Relaxed structures: amorphous Zn54In26W20 oxide

A learned potential made each cell by melting and quenching, and DFT then relaxed it at 0 K.

A cell of the glass, with its volume free (In10O60W8Zn21), relaxed in r2SCAN+rVV10:
99
Lattice="11.0201 0 0 0 11.0201 0 0 0 11.0201" pbc="T T T"
Zn 0.486 5.085 0.013
In 8.557 7.005 0.028
O 9.472 8.979 0.15
O 7.692 0.288 0.282
In 0.523 8.385 0.255
O 0.171 2.448 0.448
O 4.84 7.404 0.469
O 1.006 10.365 0.615
O 10.428 6.564 0.794
O 3.522 3.968 0.902
Zn 3.413 6.02 0.931
O 8.286 3.074 1.009
Zn 1.94 2.838 1.198
Zn 3.822 8.87 1.272
O 5.329 1.938 1.434
O 2.205 7.635 1.388
Zn 7.165 1.43 1.701
O 0.871 4.511 1.824
O 7.809 6.152 1.9
Zn 6 6.871 1.991
Zn 10.384 3.143 2.052
Zn 4.227 0.677 2.287
Zn 1.509 10.778 2.358
O 2.393 1.481 2.522
Zn 4.453 3.758 2.643
O 4.523 5.801 2.616
Zn 7.562 4.371 2.689
Zn 9.715 6.192 2.724
O 3.598 9.983 2.8
Zn 1.484 7.893 3.141
Zn 1.733 5.142 3.299
O 9.377 4.248 3.41
O 6.289 8.238 3.377
O 7.51 1.326 3.572
O 6.128 3.572 3.624
O 10.661 7.502 3.618
O 11.011 2.413 3.887
O 1.171 9.722 3.926
O 3.031 3.915 4.087
Zn 1.984 2.287 4.236
O 4.823 0.917 4.325
Zn 4.039 5.814 4.499
O 2.223 6.553 4.491
W 6.247 1.912 4.785
In 3.07 10.182 4.882
W 9.724 3.032 5.121
W 6.217 8.182 5.133
O 7.936 3.342 5.397
O 5.71 6.297 5.358
In 10.956 8.496 5.41
O 4.605 8.866 5.481
O 7.279 9.559 5.526
O 8.234 7.203 5.614
O 2.362 1.109 5.792
Zn 6.414 4.58 5.946
O 9.744 1.464 6.049
O 5.167 3.113 5.963
O 10.625 4.049 6.244
Zn 1.466 5.758 6.153
O 6.831 1.114 6.271
O 1.78 9.432 6.416
O 10.948 6.791 6.585
O 10.141 9.917 6.668
In 8.356 10.877 6.757
In 0.723 0.209 6.997
In 3.475 2.445 7.043
O 2.441 4.32 7.092
W 7.974 6.804 7.345
O 7.555 5.088 7.474
O 2.814 6.683 7.503
O 6.465 7.742 7.574
Zn 2.188 8.483 8.028
Zn 10.914 3.429 8.229
O 4.412 0.855 8.3
O 0.853 1.821 8.278
Zn 10.951 6.657 8.493
W 3.318 5.322 8.622
O 7.512 10.271 8.569
O 9.035 7.314 8.709
O 3.96 9.11 8.757
O 3.867 3.506 8.853
O 1.853 10.55 8.938
O 4.964 5.931 8.981
O 9.125 2.773 9.097
O 10.846 4.944 9.292
O 0.927 7.989 9.349
W 3.574 10.841 9.497
O 9.857 10.973 9.517
In 5.447 7.946 9.551
O 6.423 2.746 9.819
O 2.412 5.63 10.132
In 0.601 0.876 10.23
W 7.984 3.457 10.238
O 7.805 5.222 10.189
W 8.389 10.144 10.166
O 7.206 8.496 10.442
O 2.871 1.324 10.518
In 4.511 2.663 10.658
O 4.466 10.309 11.006

A cell of the glass, with its volume free (In10O60W8Zn21), relaxed in r2SCAN+rVV10:
99
Lattice="10.8768 0 0 0 10.8768 0 0 0 10.8768" pbc="T T T"
Zn 6.724 1.507 0.142
O 8.429 5.169 0.188
In 9.818 1.812 0.47
W 1.124 6.82 0.728
Zn 4.157 0.684 0.867
W 6.78 4.624 0.938
Zn 6.07 9.239 0.862
O 0.599 0.888 1.117
O 5.282 5.582 1.236
O 4.021 2.767 1.268
O 2.031 5.414 1.33
Zn 1.657 10.192 1.261
O 6.83 2.924 1.482
O 6.019 0.265 1.575
In 1.753 2.553 1.636
O 10.434 3.332 1.815
Zn 9.518 5.012 1.905
O 1.062 8.425 1.887
O 4.483 8.654 1.899
O 10.448 6.639 2.14
O 8.665 1.037 2.344
Zn 3.763 4.808 2.265
O 7.514 9.262 2.285
O 2.931 0.681 2.572
O 7.699 5.17 2.574
W 7.383 0.021 3.02
O 2.541 3.506 3.316
In 4.312 2.142 3.459
W 10.643 7.935 3.516
Zn 9.882 2.78 3.58
W 4.162 8.185 3.57
O 5.221 4.052 3.682
O 3.655 6.471 3.66
O 10.752 9.734 3.682
O 6.04 0.97 4.019
Zn 2.055 0.292 4.247
O 0.399 1.599 4.324
Zn 7.064 4.471 4.272
O 9.165 7.594 4.438
O 2.963 9.228 4.422
O 5.697 8.342 4.451
O 0.983 7.311 4.646
O 10.802 4.411 4.716
O 8.189 10.557 4.704
O 8.322 2.876 4.814
Zn 1.547 3.134 4.993
Zn 4.276 4.985 5.026
In 10.232 0.134 5.295
O 3.266 1.61 5.336
Zn 6.741 1.897 5.634
O 7.469 5.642 5.845
Zn 0.931 5.664 5.881
Zn 6.121 7.225 5.955
O 2.697 4.518 6.087
Zn 1.766 8.647 6.126
O 1.278 10.492 6.148
In 9.461 3.943 6.244
O 5.727 3.36 6.291
O 4.771 6.064 6.595
In 8.866 7.134 6.609
Zn 7.645 10.189 6.579
Zn 3.923 2.909 6.742
Zn 2.941 0.366 6.918
O 2.119 6.989 6.94
O 10.228 8.765 6.884
O 7.22 8.431 7.029
O 0.386 2.946 7.102
O 9.436 0.312 7.237
O 10.233 5.701 7.241
O 6.776 0.836 7.318
O 4.088 9.947 7.678
In 6.467 4.67 7.777
W 3.173 5.75 7.841
O 8.337 3.587 7.97
O 2.768 2.013 8.064
Zn 8.31 1.669 8.308
O 4.371 4.271 8.34
W 10.695 9.932 8.283
O 7.729 6.31 8.536
Zn 5.469 0.071 8.551
O 1.868 4.759 8.603
O 1.428 9.227 8.593
W 1.083 2.579 8.76
O 0.45 0.857 8.936
O 3.963 6.909 8.953
Zn 6.814 7.889 8.95
In 9.452 5.132 9.233
In 3.476 8.961 9.432
O 9.687 9.403 9.573
O 10.491 3.293 9.721
O 5.151 1.331 9.949
O 5.814 9.148 9.859
O 8.349 1.192 10.146
In 4.191 3.17 10.083
O 6.266 4.129 10.05
O 10.828 6.339 10.348
O 2.09 2.88 10.378
O 2.34 7.664 10.684
O 3.052 10.345 10.853

A cell of the glass, with its volume free (In10O61W8Zn22), relaxed in r2SCAN+rVV10:
101
Lattice="10.805 0 0 0 10.805 0 0 0 10.805" pbc="T T T"
Zn 3.026 0.303 0.049
Zn 8.368 4.204 0.08
O 0.338 7.74 0.305
W 9.297 7.547 0.487
Zn 9.04 0.271 0.553
Zn 0.035 2.549 0.715
O 8.986 2.514 0.823
O 4.159 4.128 0.842
O 5.4 7.028 0.789
O 4.953 10.153 0.772
O 0.167 0.513 0.878
In 3.417 6.146 1.113
Zn 1.769 8.797 1.063
O 7.019 4.869 1.282
O 9.223 9.198 1.345
Zn 2.496 3.357 1.448
W 5.751 0.928 1.53
O 7.434 0.185 1.726
O 2.415 10.642 1.777
O 1.762 5.17 1.871
O 8.428 6.824 1.899
O 4.122 1.77 2.111
W 6.43 6.363 2.143
O 3.04 7.906 2.258
O 1.205 2.39 2.48
Zn 4.669 8.942 2.454
W 0.831 0.349 2.641
O 6.487 2.346 2.556
Zn 8.428 2.251 2.618
Zn 5.113 3.678 2.738
O 6.492 8.1 2.933
Zn 8.022 9.383 2.858
O 5.053 5.612 3.068
O 9.947 0.97 3.248
O 0.587 9.454 3.206
O 5.279 10.578 3.341
Zn 1.053 5.662 3.465
O 10.158 4.425 3.689
Zn 1.949 8.253 3.935
O 7.537 5.571 4.012
O 1.929 0.741 4.292
In 3.969 1.103 4.28
Zn 0.844 3.059 4.291
O 8.178 2.778 4.489
O 8.071 10.071 4.603
O 4.86 2.999 4.723
W 8.756 4.64 4.839
O 0.918 6.946 4.787
O 3.56 8.694 4.908
Zn 6.251 9.951 5.019
In 9.269 0.784 5.243
O 2.038 4.373 5.181
O 10.627 2.375 5.788
O 5.268 0.601 5.964
In 6.589 2.276 5.992
O 9.615 5.819 5.961
Zn 1.279 0.977 6.14
In 3.754 3.87 6.277
O 5.826 8.484 6.269
O 7.941 3.98 6.516
In 1.051 5.743 6.492
O 10.68 10.516 6.506
W 4.012 8.271 6.598
O 2.834 1.847 6.83
O 5.56 4.984 6.751
O 3.136 6.684 6.849
O 8.262 1.233 7.081
Zn 9.468 7.293 7.369
O 3.162 9.6 7.426
O 8.766 9.114 7.528
Zn 9.607 2.995 7.583
Zn 4.241 0.583 7.732
O 7.651 6.496 7.831
O 5.938 2.683 8.031
O 0.445 4.237 7.957
W 6.888 4.856 8.013
O 0.426 6.981 8.127
In 6.879 8.582 8.237
W 9.844 10.618 8.223
O 3.347 4.167 8.345
O 10.701 1.496 8.526
O 4.909 7.736 8.533
In 1.761 2.629 8.57
O 5.758 10.335 8.708
Zn 3.986 6.016 8.759
Zn 6.926 1.139 8.853
O 8.22 3.874 8.948
Zn 1.538 8.201 9.147
O 0.142 9.665 9.16
O 8.515 0.196 9.509
O 3.392 1.494 9.469
O 5.789 5.066 9.454
In 4.681 3.206 9.802
In 0.71 5.381 9.797
Zn 4.625 9.129 9.906
O 2.53 6.426 10.001
O 8.165 7.958 9.983
O 2.718 9.265 10.196
O 1.35 3.427 10.505
O 5.984 1.749 10.714
O 9.675 5.683 10.688

A cell of the glass, with its volume free (In10O60W8Zn21), relaxed in r2SCAN+rVV10:
99
Lattice="10.8055 0 0 0 10.8055 0 0 0 10.8055" pbc="T T T"
In 2.029 1.843 0.082
In 4.381 10.255 0.072
O 5.9 8.666 0.171
In 5.105 4.701 0.304
O 8.392 7.236 0.634
Zn 10.263 10.212 0.698
Zn 8.722 5.1 0.848
O 3.82 1.322 0.969
Zn 3.456 7.653 1.045
W 6.583 7.237 1.104
Zn 7.473 10.046 1.261
O 9.579 3.121 1.539
O 5.936 0.293 1.711
O 7 5.338 1.744
O 4.817 6.5 1.738
O 10.419 5.482 1.76
O 4.45 3.594 1.972
Zn 0.318 7.16 1.959
O 3.767 9.457 1.96
O 9.02 0.099 2.058
O 1.301 2.159 2.102
O 0.169 9.009 2.089
W 5.095 1.927 2.289
W 0.541 3.899 2.323
O 2.1 4.717 2.493
O 2.203 7.309 2.542
O 6.832 8.401 2.528
O 6.754 2.61 2.634
Zn 8.569 1.889 2.654
Zn 2.061 9.277 2.856
Zn 5.298 9.548 3.108
Zn 6.395 4.641 3.436
Zn 10.115 10.134 3.48
In 3.4 6.037 3.704
O 4.339 1.439 3.849
Zn 2.192 1.631 3.829
O 1.364 10.716 3.882
O 0.039 3.78 4.004
O 8.27 4.496 4.299
O 4.566 7.87 4.544
O 8.725 1.683 4.595
O 4.886 4.951 4.567
O 6.052 10.166 4.818
O 9.932 9.826 5.332
O 2.3 2.641 5.403
O 6.403 2.877 5.41
O 1.896 5.663 5.371
O 2.047 8.188 5.416
W 8.199 3.242 5.529
O 7.146 7.762 5.579
Zn 1.24 9.917 5.623
W 5.554 8.576 5.86
In 5.479 0.985 5.979
In 0.791 3.805 6.051
Zn 9.86 0.786 6.209
Zn 4.934 4.118 6.305
O 10.439 7.282 6.361
O 9.882 2.68 6.526
W 1.381 6.982 6.588
In 8.782 8.595 6.613
O 4.364 10 6.694
O 1.091 0.483 6.951
O 8.142 4.346 7.033
Zn 2.554 1.708 7.131
O 4.394 2.259 7.203
O 7.128 1.456 7.374
O 5.025 7.664 7.395
O 6.987 9.617 7.416
O 0.34 5.204 7.572
O 5.664 4.736 7.936
O 2.555 6.159 7.945
O 1.6 8.516 7.912
O 9.333 10.436 7.877
Zn 9.327 5.511 8.161
O 8.308 7.19 8.235
Zn 3.604 8.894 8.152
O 1.893 3.296 8.283
Zn 6.328 6.505 8.321
W 7.49 0.078 8.687
In 7.085 3.401 8.712
In 0.538 10.403 8.694
Zn 4.556 1.831 9.088
W 1.774 4.905 9.181
O 5.775 0.182 9.394
O 2.941 0.63 9.391
O 8.227 1.67 9.526
O 8.754 4.412 9.777
Zn 1.456 7.843 9.831
Zn 8.945 8.101 9.795
O 0.627 6.128 9.968
O 3.232 8.545 10.122
O 10.695 8.937 10.057
O 5.661 2.922 10.218
O 3.226 5.01 10.213
O 6.164 6.255 10.238
O 8.145 9.93 10.199
In 9.84 2.664 10.31
O 0.204 0.878 10.371
O 0.937 3.642 10.67

A cell of the glass, with its volume free (In10O60W8Zn21), relaxed in r2SCAN+rVV10:
99
Lattice="11.0237 0 0 0 11.0237 0 0 0 11.0237" pbc="T T T"
O 6.703 3.892 -0.001
O 4.798 9.603 0.023
Zn 6.499 10.779 0.111
O 8.566 1.024 0.17
O 1.499 10.553 0.176
W 7.896 7.617 0.525
O 10.971 2.063 0.698
O 3.384 1.678 0.82
W 5.761 5.05 0.925
Zn 4.979 8.126 1.113
O 9.541 7.809 1.256
W 9.473 1.469 1.643
O 7.341 5.789 1.745
O 6.039 0.419 1.824
O 2.104 3.789 1.783
O 10.821 5.24 1.778
O 6.944 8.388 1.852
In 1.674 1.583 1.983
Zn 4.995 1.927 2.009
O 5.066 3.887 2.146
O 8.724 2.945 2.298
O 4.798 6.668 2.299
Zn 8.975 4.787 2.627
O 8.815 0.052 2.699
O 11.009 0.942 2.931
W 1.312 4.922 2.988
Zn 10.419 7.397 3.028
O 1.354 6.818 3.089
Zn 6.958 10.944 3.321
Zn 6.669 6.677 3.462
Zn 3.391 7.017 3.641
O 8.953 6.268 3.732
O 2.376 1.708 4
O 4.978 2.134 4.05
O 2.91 5.065 4.016
O 0.388 3.916 4.079
Zn 4.595 4.13 4.095
Zn 10.093 10.497 4.062
O 10.249 8.629 4.514
O 6.247 5.055 4.634
O 7.015 7.998 4.749
O 4.056 10.579 4.691
Zn 0.578 1.852 4.886
O 3.935 8.078 5.118
O 7.013 10.804 5.143
W 3.876 1.219 5.187
In 8.725 7.225 5.583
In 5.685 9.226 5.631
O 9.913 2.249 5.738
O 0.11 10.973 5.716
O 10.425 5.754 5.944
O 4.517 3.824 6.226
Zn 7.111 1.208 6.373
O 2.403 1.601 6.448
In 0.143 9.07 6.417
W 6.145 4.788 6.517
O 1.357 7.416 6.548
O 7.164 3.102 6.594
O 4.976 1.185 6.671
In 9.225 3.84 6.727
O 7.961 5.527 6.702
O 5.396 6.421 6.791
In 3.464 7.306 6.932
Zn 10.233 0.967 7.189
O 9.317 8.471 7.19
In 2.75 3.484 7.314
W 0.609 5.801 7.268
O 0.607 3.936 7.355
O 2.53 5.507 7.498
O 6.115 9.328 7.676
O 8.423 0.54 7.777
Zn 2.038 0.622 8.195
O 1.242 9.547 8.312
In 8.069 9.607 8.357
O 6.116 4.742 8.502
O 0.338 1.224 8.726
Zn 4.854 1.406 8.651
O 10.718 6.334 8.668
O 9.091 3.357 8.919
O 3.847 7.63 8.9
Zn 4.745 9.313 9.041
O 3.601 10.92 8.957
O 3.395 2.671 9.06
Zn 5.036 6.194 9.216
Zn 8.031 1.754 9.338
Zn 7.796 4.734 9.476
O 6.357 0.933 9.642
Zn 10.924 2.819 9.655
O 9.968 9.803 9.886
W 0.643 9.454 10.025
O 0.965 4.342 10.192
O 7.601 8.991 10.365
O 8.7 6.139 10.484
O 0.856 7.799 10.671
In 2.816 3.624 10.778
In 10.809 5.968 10.808
O 4.219 5.156 10.862
O 6.138 6.756 10.862
Zn 3.452 10.986 10.903

A cell of the glass, with its volume free (In12O61W7Zn22), relaxed in r2SCAN+rVV10:
102
Lattice="10.9006 0 0 0 10.9006 0 0 0 10.9006" pbc="T T T"
O 6.682 6.747 0.131
O 8.01 0.782 0.203
Zn 0.985 4.31 0.245
O 4.558 1.829 0.297
In 4.077 3.947 0.296
O 0.798 1.162 0.609
O 6.236 3.958 0.617
O 6.448 9.591 0.606
O 1.048 7.512 1.004
O 10.425 3.566 1.132
O 10.51 9.712 1.119
O 2.451 5.096 1.221
W 2.771 7.091 1.485
Zn 6.323 7.806 1.646
W 9.983 7.914 1.586
In 1.615 10.319 1.73
In 8.822 4.493 2.051
In 7.619 0.224 2.152
O 4.565 6.449 2.183
O 8.357 8.366 2.231
Zn 4.602 1.633 2.312
O 3.054 8.758 2.269
In 10.71 2.013 2.404
O 10.067 6.233 2.425
Zn 5.677 4.664 2.477
O 4.164 3.519 2.571
O 8.593 2.172 2.714
O 3.145 0.468 2.873
O 7.251 5.457 2.99
O 5.897 0.551 3.33
O 2.119 6.598 3.294
O 0.533 0.315 3.416
O 5.9 8.49 3.382
Zn 4.472 9.943 3.416
In 2.504 4.545 3.47
O 0.002 8.449 3.558
O 1.069 3.122 3.831
O 8.364 10.447 3.975
Zn 1.995 1.36 4.18
Zn 7.677 8.555 4.24
In 4.714 7.013 4.294
Zn 1.84 8.332 4.28
O 9.342 4.175 4.414
Zn 10.294 6.656 4.389
Zn 10.202 10.101 4.423
Zn 8.423 2.341 4.618
Zn 7.686 5.267 4.91
O 3.646 8.807 4.925
O 3.613 5.386 5.044
Zn 6.835 0.148 5.247
O 8.519 7.032 5.188
O 0.543 5.453 5.387
O 10.339 1.899 5.482
O 3.136 2.059 5.508
W 10.724 3.693 5.824
O 6.462 4.181 5.826
O 6.9 9.253 6.061
O 1.207 8.085 6.222
O 7.78 1.534 6.254
Zn 2.12 6.232 6.266
O 5.588 6.891 6.295
O 5.031 0.207 6.374
O 10.192 10.016 6.406
Zn 4.833 4.949 6.571
In 4.895 8.948 6.725
O 1.244 3.38 6.877
W 3.961 1.523 6.974
Zn 9.525 0.891 7.068
O 9.509 4.021 7.115
In 7.57 7.503 7.077
Zn 6.998 3.04 7.25
O 4.854 2.91 7.613
W 0.124 8.754 7.572
O 3.152 5.464 7.672
O 9.568 7.667 7.831
O 2.837 0.88 8.194
O 3.646 8.415 8.172
Zn 1.91 4.25 8.46
O 7.444 5.906 8.452
O 6.396 8.612 8.73
O 0.529 10.091 8.742
O 9.974 1.606 8.805
O 1.046 7.613 8.818
Zn 4.054 6.684 8.893
O 6.11 0.485 9.135
O 7.301 3.308 9.125
In 9.43 3.514 9.273
O 8.695 9.89 9.332
O 0.196 4.811 9.398
Zn 10.412 6.577 9.452
O 5.019 5.1 9.611
Zn 2.421 8.853 9.554
W 6.953 9.959 9.788
O 2.402 3.276 10.065
W 6.867 5.291 10.052
In 10.145 0.193 10.326
In 2.691 1.219 10.301
Zn 6.491 2.064 10.471
O 3.456 7.236 10.71
O 8.553 4.83 10.786
O 2.678 10.171 10.833
O 9.479 7.429 10.86
